Relaxed structures from a DFT study of As on Si's site in Si3N4 (P63/m)

They can include metastable forms and reference structures, such as a clean host or a free molecule. Learned potentials proposed many of the starting structures, and made any amorphous part.

A periodic cell (AsN96Si71, charge +1), relaxed in HSE06:
168
Lattice="0 -13.1593 0 11.3963 -6.5797 0 -3.7988 6.5797 11.6104" pbc="T T T"
N 8.617 -15.328 0.728
Si 5.388 -14.682 0.725
Si 10.02 -14.31 0.729
N 5.206 -12.958 0.726
N 1.371 -11.19 0.725
N 8.97 -11.188 0.73
Si -0.213 -10.488 0.724
Si 7.386 -10.493 0.725
N -0.001 -8.774 0.726
N 4.817 -8.753 0.72
N 7.597 -8.773 0.742
Si 1.586 -8.098 0.72
Si 9.193 -8.096 0.723
Si 6.219 -7.747 0.684
N 1.406 -6.377 0.724
N 8.995 -6.375 0.727
N 5.167 -4.607 0.721
Si 3.577 -3.905 0.721
N 1.022 -2.175 0.723
N 3.798 -2.194 0.726
Si 2.421 -1.152 0.723
Si 3.99 -9.268 2.146
N 6.181 -6.76 2.143
N 10.378 -17.57 2.178
Si 7.814 -15.818 2.179
N 6.222 -15.136 2.178
N 2.392 -13.365 2.176
N 9.992 -13.362 2.179
Si 5.172 -12.016 2.176
Si 2.199 -11.646 2.175
Si 9.812 -11.642 2.174
N 3.795 -10.971 2.179
N 6.572 -10.985 2.178
N 2.427 -8.546 2.175
N 10.034 -8.543 2.174
Si 1.378 -5.432 2.176
Si 8.977 -5.421 2.172
Si 6.005 -5.004 2.17
N 0.002 -4.388 2.177
N 2.778 -4.41 2.176
N 7.601 -4.377 2.18
Si 0.223 -2.677 2.173
N 8.619 -15.325 3.63
Si 5.388 -14.683 3.629
Si 10.023 -14.309 3.631
N 5.207 -12.958 3.629
N 1.371 -11.191 3.627
N 8.976 -11.192 3.63
Si -0.212 -10.487 3.627
Si 7.388 -10.539 3.629
N 0.001 -8.775 3.628
N 4.8 -8.774 3.628
N 7.633 -8.799 3.628
Si 1.588 -8.1 3.628
Si 9.236 -8.085 3.627
As 6.23 -7.725 3.628
N 1.41 -6.379 3.628
N 8.973 -6.377 3.627
N 5.165 -4.613 3.628
Si 3.572 -3.904 3.628
N 1.022 -2.176 3.627
N 3.798 -2.195 3.628
Si 2.421 -1.153 3.626
Si 5.172 -12.016 5.082
Si 2.199 -11.646 5.078
N 3.795 -10.971 5.078
N 6.572 -10.986 5.08
Si 3.99 -9.268 5.11
N 2.427 -8.546 5.081
N -1.404 -6.783 5.082
N 6.181 -6.76 5.113
Si 1.378 -5.432 5.081
Si 8.977 -5.421 5.084
Si -1.584 -5.063 5.085
Si 6.005 -5.004 5.086
N 0.002 -4.388 5.079
N 2.778 -4.409 5.081
N 7.601 -4.377 5.077
Si 0.223 -2.677 5.08
Si 7.815 -2.659 5.082
N -1.362 -1.964 5.081
N 6.222 -1.976 5.08
N 2.392 -0.205 5.076
N -1.019 2.169 5.077
N 8.617 -15.328 6.533
N 5.206 -12.957 6.532
N 1.371 -11.189 6.528
N 8.97 -11.189 6.53
Si -0.214 -10.488 6.531
Si 7.387 -10.494 6.534
N -0.001 -8.774 6.529
N 4.817 -8.753 6.537
N 7.597 -8.773 6.514
Si 1.586 -8.099 6.536
Si 9.192 -8.096 6.532
Si -1.377 -7.73 6.534
N 1.407 -6.377 6.532
N 8.994 -6.375 6.528
N 5.167 -4.608 6.536
Si 3.577 -3.905 6.534
N 1.022 -2.175 6.53
N 3.798 -2.194 6.531
Si 5.388 -1.522 6.533
Si 2.421 -1.152 6.528
Si 6.22 -7.747 6.572
Si 5.176 -12.008 7.983
N 3.798 -10.966 7.981
N 6.576 -10.984 7.981
Si 4.006 -9.254 7.995
N 2.426 -8.549 7.984
N -1.406 -6.782 7.983
N 6.188 -6.779 7.992
Si 1.376 -5.429 7.984
Si -1.591 -5.06 7.985
Si 6.006 -5.052 7.99
N -0.001 -4.386 7.982
N 2.777 -4.407 7.985
N 7.596 -4.385 7.979
Si 0.212 -2.674 7.978
Si 7.81 -2.669 7.983
N -1.373 -1.968 7.979
N 6.223 -1.971 7.983
N 2.392 -0.201 7.976
Si -2.422 1.154 7.984
Si 2.206 1.521 7.979
N -1.021 2.171 7.98
Si 7.384 -10.488 9.434
N -0.002 -8.773 9.433
N 4.818 -8.751 9.439
N 7.596 -8.772 9.429
Si 1.588 -8.1 9.436
Si -1.379 -7.731 9.434
Si 6.219 -7.731 9.446
N 1.407 -6.376 9.435
N -2.428 -4.609 9.434
N 5.168 -4.609 9.437
Si 3.583 -3.907 9.435
N 1.018 -2.171 9.429
N 3.797 -2.192 9.438
Si -2.21 -1.519 9.431
Si 5.389 -1.52 9.433
Si 2.419 -1.152 9.421
N -2.396 0.203 9.432
N 5.204 0.204 9.433
N 1.37 1.971 9.43
Si -0.216 2.673 9.431
N -2.78 4.408 9.433
Si 5.176 -12.005 10.882
N 3.798 -10.964 10.888
N 6.577 -10.987 10.885
Si 4.01 -9.249 10.889
N 2.425 -8.551 10.886
N -1.407 -6.783 10.884
N 6.191 -6.781 10.89
Si 1.377 -5.429 10.884
Si -1.593 -5.061 10.884
Si 6.007 -5.057 10.887
N -0.001 -4.387 10.887
N 2.777 -4.404 10.888
N 7.596 -4.386 10.885
Si 0.207 -2.675 10.872
Si 7.811 -2.672 10.883
N -1.373 -1.969 10.882
N 6.224 -1.969 10.886
N 2.389 -0.2 10.875
Si -2.423 1.152 10.883
Si 2.207 1.528 10.877
N -1.021 2.171 10.882

A periodic cell (AsN96Si71, charge -1), relaxed in HSE06:
168
Lattice="0 -13.1593 0 11.3963 -6.5797 0 -3.7988 6.5797 11.6104" pbc="T T T"
N 8.617 -15.332 0.733
Si 5.387 -14.682 0.727
Si 10.021 -14.312 0.722
N 5.208 -12.956 0.727
N 1.368 -11.196 0.725
N 8.954 -11.213 0.694
Si -0.213 -10.488 0.73
Si 7.379 -10.486 0.729
N 0.002 -8.776 0.728
N 7.594 -8.771 0.736
N 4.815 -8.743 0.734
Si 1.592 -8.094 0.723
Si 9.185 -8.101 0.723
Si 6.218 -7.727 0.736
N 1.402 -6.373 0.719
N 9.002 -6.376 0.731
N 5.17 -4.605 0.744
Si 3.58 -3.911 0.719
N 1.012 -2.173 0.718
N 3.797 -2.196 0.727
Si 2.416 -1.158 0.722
N 10.372 -17.567 2.179
Si 7.808 -15.832 2.185
N 6.223 -15.129 2.18
N 2.39 -13.363 2.173
N 9.989 -13.365 2.172
Si 5.176 -12.007 2.179
Si 2.206 -11.639 2.175
Si 9.798 -11.642 2.151
N 3.797 -10.965 2.174
N 6.576 -10.986 2.183
Si 4.009 -9.248 2.179
N 2.425 -8.546 2.178
N 10.019 -8.55 2.175
N 6.19 -6.78 2.188
Si 1.373 -5.426 2.167
Si 8.969 -5.428 2.186
Si 5.997 -5.056 2.207
N -0.007 -4.386 2.174
N 2.774 -4.407 2.17
N 7.591 -4.386 2.184
Si 0.208 -2.672 2.168
N 8.611 -15.332 3.634
Si 5.386 -14.684 3.633
Si 10.015 -14.315 3.625
N 5.204 -12.958 3.628
N 1.37 -11.184 3.624
N 8.967 -11.199 3.615
Si -0.221 -10.489 3.635
Si 7.389 -10.488 3.628
N -0.001 -8.775 3.624
N 7.6 -8.775 3.63
N 4.82 -8.75 3.629
Si 1.587 -8.099 3.628
Si 9.19 -8.095 3.63
Si 6.224 -7.73 3.637
N 1.407 -6.374 3.624
N 9.001 -6.373 3.636
Si 3.577 -3.908 3.624
N 1.014 -2.166 3.618
N 3.795 -2.192 3.62
Si 2.417 -1.151 3.623
N 5.155 -4.632 3.664
Si 5.178 -12.006 5.078
Si 2.212 -11.629 5.073
N 3.804 -10.962 5.066
N 6.585 -10.996 5.078
Si 4.013 -9.25 5.078
N 2.431 -8.542 5.079
N -1.385 -6.785 5.069
N 6.212 -6.808 5.101
Si 1.36 -5.421 5.071
Si 8.958 -5.427 5.104
Si -1.593 -5.071 5.066
N -0.015 -4.385 5.079
N 7.573 -4.39 5.08
N 2.7 -4.335 5.05
Si 0.217 -2.674 5.072
Si 7.805 -2.678 5.099
N -1.362 -1.973 5.072
N 6.212 -1.978 5.084
N 2.382 -0.193 5.07
N -1.026 2.174 5.084
Si 5.988 -5.082 5.152
N 8.601 -15.287 6.522
N 5.202 -12.944 6.528
N 1.395 -11.171 6.521
N 8.974 -11.23 6.527
Si -0.207 -10.496 6.541
Si 7.404 -10.521 6.53
N 0.004 -8.773 6.525
N 4.833 -8.768 6.525
N 7.647 -8.82 6.521
Si 1.591 -8.1 6.534
Si 9.217 -8.091 6.531
Si 6.283 -7.799 6.524
Si -1.384 -7.739 6.526
N 1.431 -6.365 6.531
N 9.021 -6.388 6.532
N 5.002 -4.711 6.517
Si 3.518 -3.836 6.495
N 1.021 -2.164 6.525
N 3.795 -2.151 6.519
Si 5.403 -1.51 6.544
Si 2.41 -1.125 6.528
Si 5.18 -12.007 7.984
N 3.806 -10.964 7.984
N 6.588 -10.998 7.983
Si 4.022 -9.254 7.985
N 2.428 -8.563 7.983
N 6.281 -6.892 7.984
N -1.372 -6.79 7.98
As 4.731 -5.876 7.983
Si 1.369 -5.416 7.982
Si -1.584 -5.08 7.978
N -0.006 -4.383 7.982
N 7.673 -4.352 7.982
N 2.708 -4.296 7.983
Si 0.223 -2.671 7.982
Si 7.801 -2.737 7.982
N -1.356 -1.976 7.982
N 6.232 -1.932 7.983
N 2.375 -0.185 7.984
Si -2.471 1.198 7.983
Si 2.208 1.54 7.986
N -0.945 2.114 7.983
Si 7.403 -10.521 9.435
N 0.004 -8.773 9.438
N 4.833 -8.768 9.444
N 7.647 -8.82 9.447
Si 1.591 -8.101 9.432
Si 6.283 -7.799 9.445
Si -1.384 -7.739 9.433
N 1.432 -6.366 9.433
N -2.423 -4.65 9.43
N 1.022 -2.164 9.439
N 3.795 -2.15 9.447
Si -2.18 -1.511 9.433
Si 5.403 -1.509 9.422
Si 2.41 -1.124 9.44
N -2.376 0.192 9.433
N 5.201 0.215 9.44
Si -0.207 2.663 9.425
N -2.796 4.451 9.441
N 5.002 -4.711 9.451
Si 3.518 -3.836 9.47
N 1.395 1.988 9.452
Si 5.988 -5.083 10.815
Si 5.176 -12.006 10.892
N 3.803 -10.962 10.903
N 6.584 -10.996 10.888
Si 4.013 -9.251 10.893
N 2.431 -8.542 10.887
N -1.384 -6.785 10.89
N 6.211 -6.809 10.868
Si 1.361 -5.421 10.891
Si -1.593 -5.071 10.887
N -0.014 -4.385 10.884
N 7.572 -4.39 10.885
N 2.701 -4.335 10.915
Si 0.218 -2.673 10.891
Si 7.804 -2.678 10.865
N -1.362 -1.972 10.893
N 6.211 -1.978 10.882
N 2.383 -0.192 10.899
Si -2.438 1.153 10.861
Si 2.212 1.532 10.903
N -1.025 2.173 10.881

A periodic cell (AsN96Si71, charge -3), relaxed in HSE06:
168
Lattice="0 -13.1593 0 11.3963 -6.5797 0 -3.7988 6.5797 11.6104" pbc="T T T"
N 8.601 -15.309 0.719
Si 5.385 -14.668 0.724
Si 10.01 -14.309 0.717
N 5.193 -12.953 0.715
N 1.348 -11.217 0.706
N 8.976 -11.177 0.729
Si -0.223 -10.496 0.718
Si 7.376 -10.468 0.749
N -0.035 -8.784 0.684
N 4.847 -8.823 0.683
N 7.59 -8.753 0.704
Si 1.561 -8.14 0.718
Si 9.183 -8.1 0.746
N 1.424 -6.399 0.729
N 8.994 -6.37 0.728
N 5.201 -4.502 0.708
Si 3.595 -3.888 0.731
N 1.033 -2.189 0.719
N 3.79 -2.173 0.731
Si 2.41 -1.142 0.732
Si 6.191 -7.718 0.771
N 3.783 -10.97 2.126
N 6.074 -6.683 2.121
N 10.381 -17.562 2.171
Si 7.813 -15.8 2.179
N 6.229 -15.097 2.173
N 2.362 -13.356 2.177
N 10.022 -13.372 2.163
Si 5.166 -11.984 2.171
Si 2.206 -11.617 2.17
Si 9.809 -11.648 2.184
N 6.59 -11.026 2.172
Si 3.976 -9.196 2.168
N 2.26 -8.754 2.152
N 10.065 -8.511 2.165
Si 1.395 -5.444 2.18
Si 8.984 -5.435 2.196
Si 6.05 -4.988 2.172
N 0.015 -4.396 2.171
N 2.799 -4.409 2.185
N 7.641 -4.349 2.161
Si 0.209 -2.673 2.175
As 4.488 -7.078 3.17
N 8.602 -15.27 3.623
Si 5.385 -14.666 3.629
Si 10.023 -14.298 3.63
N 5.178 -12.949 3.622
N 8.965 -11.303 3.628
N 1.355 -11.211 3.636
Si -0.23 -10.509 3.641
Si 7.401 -10.435 3.625
N 4.771 -8.92 3.646
N 7.693 -8.852 3.608
Si 1.562 -8.156 3.619
Si 9.128 -8.121 3.63
N 1.393 -6.41 3.622
N 9.06 -6.364 3.628
N 5.263 -4.444 3.631
Si 3.625 -3.895 3.634
N 1.032 -2.194 3.625
N 3.791 -2.174 3.628
Si 2.407 -1.148 3.625
N -0.035 -8.792 3.651
Si 5.184 -12.008 5.08
Si 2.198 -11.649 5.083
N 3.784 -11.002 5.12
N 6.589 -11.023 5.084
Si 4.021 -9.284 5.093
N 2.404 -8.584 5.084
N -1.371 -6.793 5.097
Si 1.395 -5.437 5.067
Si 8.921 -5.447 5.082
Si -1.586 -5.072 5.069
Si 6.059 -5.055 5.106
N 0.014 -4.396 5.076
N 2.797 -4.41 5.074
N 7.63 -4.308 5.077
Si 0.208 -2.672 5.076
Si 7.816 -2.626 5.079
N -1.337 -1.943 5.089
N 6.234 -1.916 5.086
N 2.362 -0.213 5.082
N -1.036 2.169 5.092
N 6.418 -6.63 5.257
N 8.615 -15.299 6.543
N 5.191 -12.957 6.542
N 1.36 -11.199 6.538
N 8.975 -11.201 6.525
Si -0.226 -10.496 6.53
Si 7.385 -10.476 6.511
N 4.824 -8.742 6.535
Si 1.594 -8.108 6.528
Si 9.188 -8.101 6.518
Si -1.365 -7.732 6.542
Si 6.251 -7.687 6.472
N 1.419 -6.38 6.527
Si 3.597 -3.895 6.532
N 1.031 -2.191 6.533
N 3.791 -2.177 6.529
Si 5.386 -1.514 6.536
Si 2.411 -1.15 6.533
N 0.002 -8.781 6.555
N 7.611 -8.781 6.576
N 9.068 -6.372 6.553
N 5.185 -4.521 6.551
Si 5.174 -12.003 7.982
N 3.797 -10.958 7.994
N 6.58 -10.995 7.977
Si 4.028 -9.238 7.974
N 2.428 -8.55 7.985
N -1.394 -6.782 7.992
N 6.173 -6.795 8.019
Si 1.384 -5.426 7.975
Si -1.592 -5.057 7.973
Si 6.006 -5.082 7.964
N 0.002 -4.391 7.974
N 2.782 -4.406 7.982
N 7.602 -4.392 7.985
Si 0.211 -2.675 7.975
Si 7.807 -2.679 7.979
N -1.369 -1.978 7.984
N 6.23 -1.957 7.989
N 2.382 -0.201 7.984
Si -2.415 1.146 7.984
Si 2.209 1.525 7.984
N -1.024 2.187 7.997
Si 7.377 -10.486 9.424
N 0.001 -8.77 9.445
N 4.817 -8.76 9.445
N 7.595 -8.776 9.447
Si 1.594 -8.096 9.431
Si -1.38 -7.734 9.437
Si 6.214 -7.73 9.437
N 1.412 -6.375 9.426
N -2.435 -4.617 9.424
N 5.181 -4.6 9.433
Si 3.595 -3.909 9.436
N 1.018 -2.179 9.421
N 3.796 -2.191 9.425
Si -2.208 -1.53 9.429
Si 5.387 -1.52 9.439
Si 2.414 -1.149 9.442
N -2.376 0.199 9.442
N 5.196 0.204 9.435
N 1.371 1.975 9.432
Si -0.211 2.675 9.44
N -2.78 4.403 9.433
N -0.008 -4.401 10.849
Si 5.165 -12.01 10.89
N 3.793 -10.965 10.882
N 6.568 -10.995 10.875
Si 4.003 -9.252 10.885
N 2.426 -8.535 10.881
N -1.419 -6.787 10.882
N 6.186 -6.776 10.889
Si 1.383 -5.424 10.882
Si -1.598 -5.064 10.876
Si 6.003 -5.054 10.887
N 2.792 -4.417 10.884
N 7.605 -4.393 10.887
Si 0.219 -2.688 10.876
Si 7.808 -2.676 10.887
N -1.378 -1.99 10.879
N 6.228 -1.963 10.888
N 2.373 -0.2 10.881
Si -2.412 1.141 10.894
Si 2.201 1.522 10.892
N -1.013 2.171 10.894

A periodic cell (AsN96Si71, charge +1), relaxed in DD-r2SCAN (24.8% exact exchange):
168
Lattice="0 -13.1054 0 11.3496 -6.5527 0 -3.7832 6.5527 11.5686" pbc="T T T"
N 8.58 -15.267 0.726
Si 5.365 -14.619 0.723
Si 9.977 -14.254 0.727
N 5.185 -12.902 0.724
N 1.368 -11.145 0.723
N 8.935 -11.144 0.727
Si 7.359 -10.45 0.723
Si -0.209 -10.446 0.722
N -0.001 -8.738 0.724
N 4.795 -8.718 0.718
N 7.565 -8.737 0.74
Si 1.579 -8.063 0.718
Si 9.154 -8.061 0.721
Si 6.192 -7.717 0.683
N 1.4 -6.348 0.722
N 8.958 -6.347 0.725
N 5.148 -4.59 0.719
Si 3.565 -3.889 0.719
N 1.016 -2.167 0.721
N 3.782 -2.185 0.724
Si 2.409 -1.149 0.72
Si 3.971 -9.23 2.139
N 6.156 -6.736 2.138
N 10.337 -17.497 2.17
Si 7.779 -15.753 2.171
N 6.194 -15.072 2.171
N 2.382 -13.313 2.168
N 9.951 -13.31 2.172
Si 5.152 -11.964 2.168
Si 2.191 -11.601 2.168
Si 9.773 -11.597 2.167
N 3.779 -10.926 2.172
N 6.547 -10.939 2.171
N 2.415 -8.51 2.168
N 9.99 -8.508 2.167
Si 1.374 -5.407 2.168
Si 8.942 -5.397 2.164
Si 5.981 -4.988 2.163
N 0.002 -4.369 2.17
N 2.769 -4.39 2.168
N 7.569 -4.36 2.173
Si 0.219 -2.665 2.166
N 8.581 -15.264 3.617
Si 5.365 -14.619 3.616
Si 9.979 -14.252 3.618
N 5.186 -12.902 3.616
N 1.367 -11.146 3.614
N 8.941 -11.147 3.617
Si 7.36 -10.496 3.617
Si -0.209 -10.444 3.615
N 7.6 -8.762 3.616
N 0.001 -8.739 3.615
N 4.779 -8.738 3.616
Si 1.58 -8.064 3.616
Si 9.196 -8.049 3.615
As 6.202 -7.696 3.616
N 1.404 -6.35 3.616
N 8.937 -6.349 3.615
N 5.146 -4.596 3.616
Si 3.561 -3.889 3.615
N 1.016 -2.168 3.614
N 3.783 -2.186 3.616
Si 2.409 -1.15 3.613
Si 5.153 -11.964 5.064
Si 2.191 -11.6 5.06
N 3.779 -10.926 5.06
N 6.547 -10.939 5.062
Si 3.971 -9.23 5.092
N 2.415 -8.51 5.063
N -1.398 -6.758 5.064
N 6.156 -6.736 5.093
Si 1.374 -5.407 5.063
Si 8.942 -5.397 5.066
Si -1.577 -5.045 5.067
Si 5.981 -4.988 5.068
N 0.002 -4.37 5.061
N 2.769 -4.39 5.063
N 7.569 -4.36 5.059
Si 0.219 -2.666 5.062
Si 7.78 -2.648 5.064
N -1.36 -1.955 5.063
N 6.194 -1.967 5.062
N 2.382 -0.207 5.059
N -1.013 2.161 5.059
N 8.58 -15.267 6.509
N 5.185 -12.902 6.508
N 1.368 -11.145 6.505
N 8.936 -11.144 6.507
Si 7.359 -10.451 6.511
Si -0.21 -10.445 6.508
N -0.001 -8.738 6.506
N 4.795 -8.719 6.513
N 7.566 -8.737 6.491
Si 1.579 -8.063 6.513
Si 9.154 -8.06 6.509
Si -1.373 -7.701 6.511
Si 6.192 -7.717 6.548
N 1.401 -6.348 6.509
N 8.957 -6.347 6.505
N 5.148 -4.591 6.512
Si 3.565 -3.889 6.511
N 1.016 -2.167 6.507
N 3.782 -2.185 6.508
Si 5.365 -1.513 6.51
Si 2.409 -1.149 6.505
N 2.382 -0.203 7.948
Si 5.157 -11.956 7.955
N 3.782 -10.921 7.953
N 6.551 -10.937 7.953
Si 3.987 -9.215 7.967
N 2.414 -8.513 7.956
N -1.401 -6.757 7.955
N 6.163 -6.754 7.963
Si 1.372 -5.404 7.956
Si -1.584 -5.042 7.956
Si 5.983 -5.034 7.961
N -0.002 -4.368 7.953
N 2.767 -4.387 7.956
N 7.565 -4.367 7.951
Si 0.208 -2.662 7.95
Si 7.775 -2.658 7.955
N -1.37 -1.959 7.951
N 6.195 -1.962 7.955
Si -2.411 1.151 7.955
Si 2.198 1.513 7.951
N -1.015 2.164 7.951
Si 7.357 -10.445 9.401
N -0.002 -8.737 9.399
N 4.796 -8.716 9.405
N 7.564 -8.736 9.395
Si 1.58 -8.064 9.402
Si -1.375 -7.702 9.4
Si 6.192 -7.702 9.412
N 1.401 -6.348 9.402
N -2.416 -4.591 9.4
N 5.149 -4.591 9.404
Si 3.571 -3.891 9.401
N 1.012 -2.163 9.395
N 3.781 -2.183 9.405
Si -2.202 -1.51 9.398
Si 5.366 -1.511 9.4
Si 2.408 -1.149 9.388
N -2.386 0.205 9.398
N 5.182 0.206 9.4
N 1.367 1.962 9.396
Si -0.212 2.662 9.398
N -2.771 4.388 9.4
Si 5.156 -11.954 10.844
N 3.782 -10.92 10.849
N 6.552 -10.94 10.846
N 2.413 -8.515 10.848
N -1.401 -6.757 10.846
Si 1.373 -5.404 10.846
Si -1.585 -5.043 10.845
Si 5.983 -5.039 10.848
N -0.001 -4.368 10.848
N 2.767 -4.384 10.849
N 7.565 -4.368 10.846
Si 0.203 -2.663 10.833
Si 7.776 -2.661 10.844
N -1.37 -1.96 10.844
N 6.196 -1.96 10.847
N 2.38 -0.202 10.837
Si -2.412 1.149 10.844
Si 2.199 1.518 10.838
N -1.015 2.163 10.844
Si 3.991 -9.211 10.85
N 6.165 -6.755 10.852

A periodic cell (AsN96Si71, charge -1), relaxed in DD-r2SCAN (24.8% exact exchange):
168
Lattice="0 -13.1054 0 11.3496 -6.5527 0 -3.7832 6.5527 11.5686" pbc="T T T"
N 8.58 -15.27 0.73
Si 5.364 -14.618 0.724
Si 9.978 -14.255 0.719
N 5.186 -12.9 0.724
N 1.365 -11.151 0.722
N 8.92 -11.168 0.691
Si -0.21 -10.446 0.727
Si 7.351 -10.443 0.726
N 0.002 -8.74 0.725
N 4.793 -8.709 0.731
N 7.562 -8.734 0.734
Si 1.584 -8.058 0.721
Si 9.146 -8.065 0.72
Si 6.19 -7.697 0.734
N 1.396 -6.344 0.717
N 8.964 -6.347 0.729
N 5.15 -4.587 0.742
Si 3.568 -3.895 0.717
N 1.005 -2.165 0.716
N 3.782 -2.186 0.724
Si 2.405 -1.155 0.719
Si 9.759 -11.596 2.143
N 10.332 -17.493 2.171
Si 7.773 -15.766 2.177
N 6.195 -15.065 2.172
N 2.38 -13.31 2.165
N 9.948 -13.313 2.164
Si 5.157 -11.955 2.171
Si 2.197 -11.594 2.167
N 3.782 -10.919 2.167
N 6.551 -10.94 2.175
Si 3.99 -9.21 2.172
N 2.413 -8.51 2.171
N 9.975 -8.513 2.167
N 6.164 -6.754 2.181
Si 1.369 -5.402 2.16
Si 8.933 -5.404 2.179
Si 5.974 -5.037 2.2
N -0.007 -4.368 2.166
N 2.765 -4.387 2.163
N 7.56 -4.367 2.177
Si 0.204 -2.66 2.16
N 8.573 -15.27 3.621
Si 5.362 -14.62 3.62
Si 9.971 -14.258 3.612
N 5.182 -12.902 3.615
N 8.932 -11.153 3.601
N 1.367 -11.139 3.611
Si -0.217 -10.446 3.622
Si 7.361 -10.446 3.615
N -0.002 -8.739 3.611
N 4.797 -8.715 3.616
N 7.568 -8.739 3.617
Si 1.58 -8.062 3.616
Si 9.151 -8.059 3.617
Si 6.196 -7.7 3.625
N 1.401 -6.345 3.612
N 8.964 -6.345 3.622
Si 3.565 -3.892 3.612
N 1.007 -2.158 3.605
N 3.779 -2.183 3.607
Si 2.405 -1.148 3.61
N 5.136 -4.613 3.652
N 3.788 -10.917 5.048
Si -1.586 -5.052 5.048
N 2.693 -4.318 5.034
Si 5.158 -11.955 5.059
Si 2.203 -11.583 5.055
N 6.56 -10.949 5.06
Si 3.994 -9.211 5.06
N 2.419 -8.505 5.062
N -1.38 -6.759 5.051
N 6.185 -6.782 5.084
Si 1.357 -5.396 5.053
Si 8.923 -5.403 5.086
Si 5.965 -5.063 5.136
N -0.014 -4.367 5.061
N 7.542 -4.372 5.063
Si 0.213 -2.662 5.053
Si 7.77 -2.666 5.08
N -1.36 -1.963 5.053
N 6.184 -1.969 5.065
N 2.372 -0.194 5.051
N -1.019 2.166 5.066
N 8.563 -15.226 6.499
N 5.18 -12.889 6.505
N 8.939 -11.184 6.503
N 1.39 -11.126 6.498
Si -0.205 -10.453 6.517
Si 7.376 -10.478 6.506
N 7.615 -8.784 6.498
N 0.003 -8.737 6.502
N 4.812 -8.735 6.503
Si 1.583 -8.064 6.511
Si 9.177 -8.056 6.508
Si 6.256 -7.769 6.5
Si -1.381 -7.709 6.503
N 8.983 -6.36 6.508
N 1.424 -6.336 6.508
N 4.985 -4.691 6.497
Si 3.505 -3.82 6.474
N 1.014 -2.156 6.502
N 3.778 -2.141 6.496
Si 5.379 -1.501 6.52
Si 2.397 -1.122 6.505
Si -1.577 -5.062 7.949
Si 5.16 -11.956 7.955
N 6.563 -10.952 7.954
N 3.79 -10.92 7.956
Si 4.002 -9.216 7.956
N 2.415 -8.528 7.954
N 6.254 -6.866 7.956
N -1.368 -6.764 7.951
As 4.72 -5.85 7.955
Si 1.365 -5.39 7.953
N -0.007 -4.365 7.953
N 2.696 -4.274 7.954
N 7.643 -4.333 7.953
Si 0.218 -2.659 7.953
Si 7.765 -2.725 7.953
N -1.353 -1.967 7.954
N 6.202 -1.924 7.954
N 2.365 -0.187 7.956
Si -2.461 1.193 7.954
Si 2.199 1.531 7.958
N -0.941 2.108 7.954
Si 7.375 -10.478 9.401
N 7.615 -8.784 9.412
N 0.003 -8.737 9.403
N 4.812 -8.735 9.409
Si 1.583 -8.065 9.398
Si 6.255 -7.769 9.411
Si -1.381 -7.71 9.399
N 1.424 -6.337 9.398
N 4.985 -4.691 9.413
N -2.411 -4.631 9.396
Si 3.505 -3.819 9.434
N 1.014 -2.155 9.405
N 3.778 -2.141 9.414
Si -2.172 -1.503 9.4
Si 5.379 -1.501 9.389
Si 2.398 -1.121 9.407
N -2.367 0.193 9.4
N 5.18 0.217 9.406
N 1.39 1.979 9.418
Si -0.204 2.652 9.392
N -2.787 4.432 9.407
N 6.559 -10.949 10.849
N 2.419 -8.506 10.847
N 6.184 -6.784 10.828
Si -1.586 -5.052 10.847
Si 5.965 -5.064 10.774
N -0.014 -4.367 10.845
N 7.542 -4.372 10.845
Si 7.769 -2.666 10.826
N 6.183 -1.968 10.844
Si -2.426 1.15 10.822
N -1.019 2.166 10.842
Si 5.156 -11.955 10.853
N 3.787 -10.917 10.863
Si 3.994 -9.212 10.853
N -1.38 -6.759 10.85
Si 1.358 -5.397 10.851
N 2.694 -4.317 10.874
Si 0.213 -2.661 10.852
N -1.36 -1.963 10.854
N 2.372 -0.193 10.86
Si 2.203 1.524 10.865
